Relaxed structures from a DFT study of interstitial H near the interface of monoclinic HfO2(001) on amorphous SiO2

They can include metastable forms and reference structures, such as a clean host or a free molecule. Learned potentials proposed many of the starting structures, and made any amorphous part.

A periodic cell (HHf100O356Si78, charge +1), relaxed in HSE06:
535
Lattice="11.5873 11.5557 0 -11.3424 11.5557 0 0 0 26.6217" pbc="T T T"
O -0.968 1.826 0.11
O 0.529 4.077 0.065
O 2.881 8.646 0.097
O -3.516 8.844 0.107
O 7.937 8.829 0.101
O -7.991 11.334 0.11
O 3.454 11.332 0.092
O -0.841 13.397 0.101
O 0.653 15.647 0.054
O 3.008 20.209 0.094
O 1.197 6.74 0.219
O -5.171 15.875 0.204
O 1.309 18.299 0.212
O 6.281 15.713 0.313
O -1.822 5.299 0.526
O 0.591 9.315 0.507
O -8.562 13.851 0.533
O 2.907 13.861 0.513
O -1.694 16.86 0.515
O 0.716 20.865 0.516
O -3.89 11.842 0.623
O 7.577 11.81 0.616
O -5.991 7.026 0.743
Hf -5.767 11.389 0.683
Hf 5.685 11.417 0.672
O 5.432 6.998 0.793
Hf 3.691 18.346 0.938
Hf 3.503 6.794 0.999
Hf -1.461 9.017 0.974
Hf -1.341 20.577 0.979
Hf 0.766 2.23 1.239
Hf 0.911 13.795 1.219
Hf -3.706 4.489 1.252
Hf -3.487 16.087 1.258
Hf -2.202 12.341 1.395
Hf 9.238 12.345 1.41
Hf 4.849 14.756 1.391
Hf -6.703 14.704 1.462
Hf 0.121 5.588 1.589
Hf -9.06 10.093 1.566
Hf 2.408 10.112 1.553
Hf 0.281 17.152 1.593
Hf -4.632 7.992 1.68
Hf 6.807 8.01 1.674
O 3.616 4.886 1.764
O -10.143 11.873 1.785
O 1.317 11.878 1.777
O 8.436 14.242 1.814
O -3.027 14.276 1.772
O 3.742 16.472 1.76
O -5.604 9.736 1.888
O 5.844 9.735 1.882
O -0.828 7.358 2.01
O -0.714 18.907 2.001
O -1.34 10.698 2.397
O 10.124 10.688 2.4
O -5.898 12.992 2.384
O 5.592 13.008 2.359
O -3.714 6.171 2.464
O 1.036 15.333 2.545
O -3.585 17.709 2.455
O 0.905 3.781 2.551
O -8.179 8.351 2.57
O 3.284 8.365 2.572
O -0.645 1.745 2.744
O -2.842 8.674 2.72
O 8.609 8.66 2.717
O -0.528 13.307 2.729
O -5.055 15.564 2.734
O 1.701 6.277 2.807
O -7.614 10.949 2.799
O 3.855 10.965 2.787
O 6.43 15.578 2.828
O 1.793 17.825 2.837
O -1.133 5.122 3.233
O -7.824 14.391 3.216
O 3.671 14.416 3.225
O -1.035 16.663 3.2
O 1.247 9.745 3.267
O -3.2 12.132 3.27
O 8.265 12.114 3.283
O 1.367 21.29 3.273
O -5.575 7.581 3.485
O 5.899 7.583 3.49
Hf 2.597 4.626 3.717
Hf -1.971 6.975 3.717
Hf -11.13 11.554 3.663
Hf 0.338 11.566 3.655
Hf 7.267 13.849 3.692
Hf -4.208 13.851 3.68
Hf 2.75 16.177 3.704
Hf -1.839 18.53 3.716
Hf -6.625 9.343 3.754
Hf 4.836 9.355 3.754
Hf 4.094 12.615 4.032
Hf 1.765 7.945 4.137
Hf -2.799 10.312 4.098
Hf 8.663 10.3 4.104
Hf -7.378 12.581 4.06
Hf 1.897 19.488 4.143
Hf -0.614 3.354 4.169
Hf -5.145 5.689 4.183
Hf -0.482 14.911 4.154
Hf -5.037 17.241 4.17
O -9.409 12.336 4.422
O 2.059 12.353 4.407
O -2.611 3.041 4.511
O 4.318 5.378 4.468
O -4.809 10.035 4.457
O 6.654 10.033 4.456
O -2.496 14.605 4.483
O 4.448 16.948 4.484
O -0.235 7.558 4.568
O -0.112 19.109 4.568
O -0.92 10.564 5.041
O 10.544 10.556 5.047
O -5.477 12.882 5.034
O 5.984 12.876 5.034
O 1.305 3.638 5.106
O -3.244 5.936 5.119
O 1.428 15.202 5.1
O -3.132 17.491 5.101
O -7.816 8.259 5.164
O 3.643 8.253 5.157
O -0.311 1.469 5.34
O 4.38 10.725 5.348
O -0.189 13.033 5.329
O -4.747 15.341 5.347
O 2.067 6.073 5.405
O -2.508 8.392 5.37
O -7.08 10.73 5.353
O 6.729 15.339 5.388
O 2.197 17.638 5.418
O -2.384 19.942 5.369
O 1.364 8.975 5.917
O -3.183 11.307 5.916
O 8.28 11.298 5.922
O -7.75 13.606 5.898
O 3.719 13.608 5.898
O -0.849 15.948 5.942
O 1.487 20.53 5.92
O -0.968 4.383 5.961
O -5.505 6.598 6.049
O 5.954 6.587 6.034
Hf 1.589 1.738 6.297
Hf -0.612 8.623 6.347
Hf -5.175 10.96 6.303
Hf 6.282 10.965 6.299
Hf 1.718 13.298 6.286
Hf -2.863 15.617 6.333
Hf -0.488 20.178 6.349
Hf -2.985 4.057 6.356
Hf 3.927 6.36 6.378
Hf 4.056 17.914 6.385
Hf 3.108 9.659 6.75
Hf -1.436 11.98 6.711
Hf 10.024 11.975 6.72
Hf -6.025 14.312 6.718
Hf 5.441 14.31 6.723
Hf 0.769 5.067 6.8
Hf -3.762 7.35 6.797
Hf -8.358 9.657 6.757
Hf 0.896 16.624 6.791
Hf -3.645 18.906 6.788
O -9.323 11.448 7.047
O 2.138 11.449 7.037
O 4.365 4.535 7.135
O -4.745 9.126 7.103
O 6.713 9.124 7.096
O -2.376 13.797 7.118
O 9.092 13.792 7.134
O 4.493 16.092 7.145
O -0.148 6.859 7.237
O -0.024 18.415 7.235
O -0.587 10.281 7.639
O -0.464 21.833 7.645
O 1.649 3.353 7.715
O -5.137 12.606 7.653
O 6.329 12.605 7.657
O 1.773 14.911 7.709
O -2.893 5.655 7.771
O -7.464 7.958 7.77
O 4.001 7.957 7.761
O -2.774 17.21 7.754
O -6.677 10.517 7.933
O 4.786 10.518 7.93
O 0.225 12.846 7.942
O 0.104 1.287 7.951
O 2.45 5.915 8.034
O -2.108 8.194 8.031
O -4.327 15.182 7.972
O 7.145 15.179 7.995
O 2.572 17.469 8.04
O -1.99 19.747 8.029
O 2.01 9.303 8.505
O -2.518 11.64 8.51
O 8.947 11.636 8.518
O -7.062 13.988 8.531
O 4.402 13.988 8.535
O 2.131 20.857 8.509
O -0.308 4.709 8.62
O -0.189 16.263 8.608
O -4.797 7.035 8.679
O 6.664 7.034 8.667
Hf -5.797 8.806 8.947
Hf 5.668 8.807 8.941
Hf -10.376 11.113 8.883
Hf 1.088 11.116 8.875
Hf -3.434 13.429 8.895
Hf 8.034 13.427 8.908
Hf 3.323 4.208 8.976
Hf 3.447 15.764 8.978
Hf -1.235 6.514 9.075
Hf -1.111 18.067 9.068
Hf -6.643 12.153 9.288
Hf 4.823 12.154 9.289
Hf 0.158 2.894 9.383
Hf -4.366 5.207 9.444
Hf -2.088 9.834 9.36
Hf 9.377 9.829 9.364
Hf 0.281 14.451 9.373
Hf -4.244 16.762 9.43
Hf 2.49 7.555 9.457
Hf 2.613 19.108 9.462
O -4.074 9.539 9.728
O 7.39 9.534 9.728
O -8.637 11.815 9.668
O 2.827 11.816 9.662
O -1.828 2.438 9.87
O 0.529 7.1 9.923
O -1.707 13.995 9.858
O -6.248 16.45 9.854
O 5.217 16.447 9.864
O 0.649 18.654 9.924
O -0.208 10.138 10.197
O -4.756 12.402 10.247
O -0.086 21.69 10.203
O 2.023 3.182 10.307
O 6.709 12.401 10.254
O 2.142 14.739 10.303
O -2.5 5.377 10.398
O -7.037 7.739 10.391
O 4.428 7.739 10.384
O -2.38 16.927 10.378
O -6.326 10.23 10.515
O 5.139 10.231 10.511
O 0.587 12.55 10.544
O -4.008 14.848 10.519
O 7.461 14.847 10.534
O 0.466 0.993 10.553
O 2.836 5.603 10.633
O 2.958 17.159 10.637
O -1.769 7.915 10.726
O -1.649 19.468 10.728
O 2.112 8.829 11.105
O 8.97 10.949 11.137
O -2.495 10.952 11.133
O -7.026 13.177 11.066
O 4.439 13.18 11.064
O 2.234 20.384 11.109
O -0.092 15.426 11.246
O -0.211 3.867 11.255
O -4.749 6.117 11.514
Hf -9.022 12.768 11.534
Hf 2.441 12.767 11.527
O -4.624 17.675 11.506
Hf -2.248 3.623 11.593
Hf 4.712 5.923 11.625
Hf -4.403 10.459 11.605
Hf 7.061 10.459 11.605
Hf -2.127 15.18 11.578
Hf 4.832 17.476 11.633
Hf 0.116 8.245 11.713
Hf 0.236 19.799 11.715
Hf -0.708 11.532 11.831
Hf 10.756 11.53 11.838
Hf -5.214 13.756 11.791
Hf 6.25 13.755 11.798
Hf -7.611 9.464 11.903
Hf 3.855 9.466 11.898
Hf 1.555 4.593 12.036
Hf 1.674 16.147 12.033
O -8.446 11.137 12.34
O 3.019 11.138 12.335
Hf -3.055 7.03 12.391
O -3.943 8.758 12.372
O 7.519 8.759 12.377
Hf -2.936 18.588 12.395
O -6.331 15.417 12.482
O 5.131 15.414 12.492
O 1.464 6.867 12.573
O 1.583 18.42 12.575
O -0.451 9.833 12.703
O -0.33 21.386 12.708
O -1.708 13.206 12.787
O 9.756 13.204 12.797
O 2.663 14.446 12.844
O 2.547 2.894 12.853
O -4.138 12.229 12.873
O 7.326 12.226 12.877
O -7.461 7.699 12.995
O 4.009 7.701 12.99
O -3.728 14.626 13.031
O 7.736 14.624 13.042
O -2.117 4.941 13.088
O -6.012 10.513 13.086
O 5.452 10.511 13.084
O -2.001 16.502 13.073
O -0.982 7.066 13.173
O -10.653 12.204 13.158
O 0.813 12.205 13.15
O -0.862 18.622 13.179
O 3.288 5.386 13.268
O 3.405 16.938 13.273
Si -7.339 14.675 13.546
Si 4.116 14.665 13.545
Si 2.72 6.879 13.588
O -6.56 13.164 13.599
O 4.902 13.158 13.595
Si -3.094 13.261 13.639
Si 8.369 13.258 13.647
O 0.584 16.326 13.646
Si 2.837 18.431 13.591
O 0.469 4.775 13.652
Si -0.88 5.578 13.94
Si -0.765 17.13 13.934
Si -6.31 11.616 14.236
Si 5.153 11.611 14.234
O 1.603 9.82 14.264
O 1.723 21.374 14.27
O -3.396 6.925 14.364
O -3.276 18.48 14.37
Si -10.643 11.276 14.474
Si 0.824 11.278 14.466
O 2.311 7.406 15.061
O -0.681 11.011 15.055
O 10.781 11.009 15.061
O -7.547 11.07 15.075
O 3.917 11.063 15.071
O -7.419 15.099 15.057
O 4.013 15.067 15.059
O 2.425 18.957 15.065
O -3.142 13.237 15.261
O 8.318 13.234 15.269
O -5.204 11.809 15.382
O 6.257 11.806 15.383
O -1.054 5.379 15.538
Si 1.619 8.798 15.534
O -0.947 16.916 15.53
Si 1.738 20.351 15.539
O -2.494 9.094 15.561
O 8.967 9.092 15.565
O -9.838 11.953 15.727
O 1.628 11.958 15.718
Si -3.241 7.654 15.776
Si -3.114 19.204 15.783
O 0.075 8.641 15.956
Si -1.108 9.763 16.01
O 0.196 20.198 15.967
Si -0.99 21.318 16.016
Si -4.445 12.94 16.232
Si 7.01 12.941 16.234
Si -8.567 11.122 16.307
Si 2.897 11.127 16.303
O 6.776 7.843 16.439
O -4.698 7.865 16.416
O -5.333 14.293 16.444
O 6.12 14.294 16.436
Si -6.722 15.139 16.5
Si 4.728 15.137 16.492
O -9 9.591 16.677
O 2.46 9.596 16.675
O 4.796 5.15 16.826
O 4.896 16.712 16.779
O -2.449 6.87 16.982
O -2.307 18.427 16.984
Si -1.216 5.836 17.077
Si -1.085 17.379 17.069
O -1.225 10.314 17.506
O 10.229 10.312 17.512
O -7.808 14.512 17.504
O 3.655 14.524 17.519
O 0.138 6.563 17.581
O -7.937 11.869 17.578
O 3.529 11.879 17.569
O 0.283 18.088 17.557
O -6.889 7.706 17.661
O 4.577 7.706 17.671
O -4.125 12.326 17.69
O 7.325 12.329 17.694
Si -5.382 8.317 17.788
Si 6.087 8.309 17.803
O -5.151 9.902 17.884
O 6.327 9.893 17.888
Si 4.326 17.702 17.932
Si 4.193 6.152 17.952
O 2.611 5.997 18.108
O 2.749 17.544 18.132
O -1.446 4.665 18.217
O -1.324 16.215 18.214
Si -8.263 13.244 18.375
Si 3.199 13.248 18.377
O 1.508 1.716 18.704
Si -4.424 11.083 18.714
Si 7.036 11.084 18.719
O 1.626 13.268 18.704
Si 1.196 6.363 18.774
Si 1.323 17.911 18.77
Si -1.395 10.581 19.073
Si 10.065 10.586 19.078
O -4.803 7.691 19.181
O 6.649 7.687 19.208
O 4.929 5.689 19.314
O 5.103 17.215 19.259
O -2.991 10.688 19.372
O 8.471 10.7 19.381
O -0.596 11.926 19.447
O 10.872 11.927 19.443
O 1.332 7.705 19.642
O 1.438 19.265 19.622
Si -0.75 4.371 19.683
O 0.659 5.168 19.718
O -7.36 13.288 19.696
O 4.098 13.284 19.699
Si -0.63 15.922 19.682
O 0.773 16.728 19.724
Si 0.389 1.466 19.851
O -0.71 9.382 19.924
O -5.497 11.405 19.875
O 5.954 11.393 19.873
Si 0.511 13.018 19.854
O -0.597 20.942 19.933
O -0.446 2.827 19.999
O -0.323 14.381 20.003
Si -5.317 6.433 20.05
Si 6.13 6.433 20.08
O -4.08 5.449 20.319
O -3.986 16.984 20.325
Si 0.731 8.912 20.5
O -9.644 10.114 20.454
O 1.827 10.115 20.462
Si 0.848 20.466 20.495
Si -6.522 12.341 20.687
Si 4.945 12.343 20.689
O -1.666 4.861 20.927
O -1.559 16.41 20.919
O -10.154 12.548 21.201
O 1.31 12.547 21.205
Si -3.132 5.01 21.548
O -5.99 6.829 21.48
O 5.499 6.823 21.535
O -7.661 11.537 21.549
O -5.525 13.267 21.545
O 5.957 13.273 21.523
Si -3.022 16.552 21.543
Si -9.265 11.228 21.579
Si 2.204 11.231 21.587
O 3.807 11.542 21.558
O -6.114 15.751 22.036
O 5.356 15.757 21.99
O 0.549 8.477 22.056
O 7.878 15.149 22.146
O 0.68 20.025 22.05
O -3.593 15.139 22.158
Si -5.091 14.547 22.392
Si 6.377 14.56 22.373
Si 5.046 5.7 22.604
Si 5.165 17.263 22.56
O -3.164 6.189 22.684
O -3.056 17.735 22.68
O -9.744 10.602 23.019
O 1.725 10.602 23.026
O 3.555 5.837 23.144
O 3.672 17.386 23.101
Si 0.757 9.329 23.411
Si 0.877 20.882 23.403
O -5.46 5.846 23.852
O -5.267 14.031 23.932
O 6.189 14.039 23.906
O -5.329 17.383 23.909
O -0.56 21.358 23.948
Si -4.062 6.608 23.98
O -0.672 9.81 23.972
Si -3.933 18.172 23.977
O 7.126 8.172 24.245
O -4.334 8.171 24.251
O 10.266 12.244 24.334
O -1.201 12.255 24.333
O -0.224 2.975 24.427
O 1.726 4.645 24.387
O -0.099 14.542 24.417
O 1.839 16.235 24.362
O -3.173 10.413 24.496
O 8.287 10.409 24.492
Si 3.218 5.175 24.588
O 1.347 8.399 24.596
O -7.792 12.99 24.627
O 3.658 12.995 24.588
Si 3.349 16.735 24.554
O 1.465 19.966 24.598
O -0.736 5.496 24.766
Si -1.647 10.767 24.804
Si 9.815 10.754 24.798
O -0.623 17.054 24.754
Si -6.521 13.984 24.926
Si 4.936 13.994 24.898
O 4.268 15.451 24.937
O -7.162 15.461 24.965
Si 0.335 4.345 25.077
Si 0.466 15.913 25.064
Si -0.369 1.602 25.214
Si -0.239 13.169 25.204
O -3.307 6.028 25.296
Si -4.177 9.412 25.29
Si 7.279 9.418 25.29
O -3.185 17.585 25.303
O -5.505 10.203 25.714
O 5.948 10.197 25.714
O -10.207 12.628 25.685
O 1.259 12.638 25.677
O 3.573 17.782 25.704
Si -1.772 6.209 25.774
O 3.473 6.193 25.754
Si -1.639 17.781 25.762
O -1.31 7.712 26.016
Si -8.582 12.645 26.001
Si 2.895 12.66 25.978
O -1.193 19.281 26.003
H -5.48 16.437 26.104
Si 1.384 8.221 26.193
Si 1.512 19.778 26.194
O -1.495 10.773 26.426
O 9.974 10.753 26.416
O 5.334 13.388 26.37
O -6.099 13.454 26.418
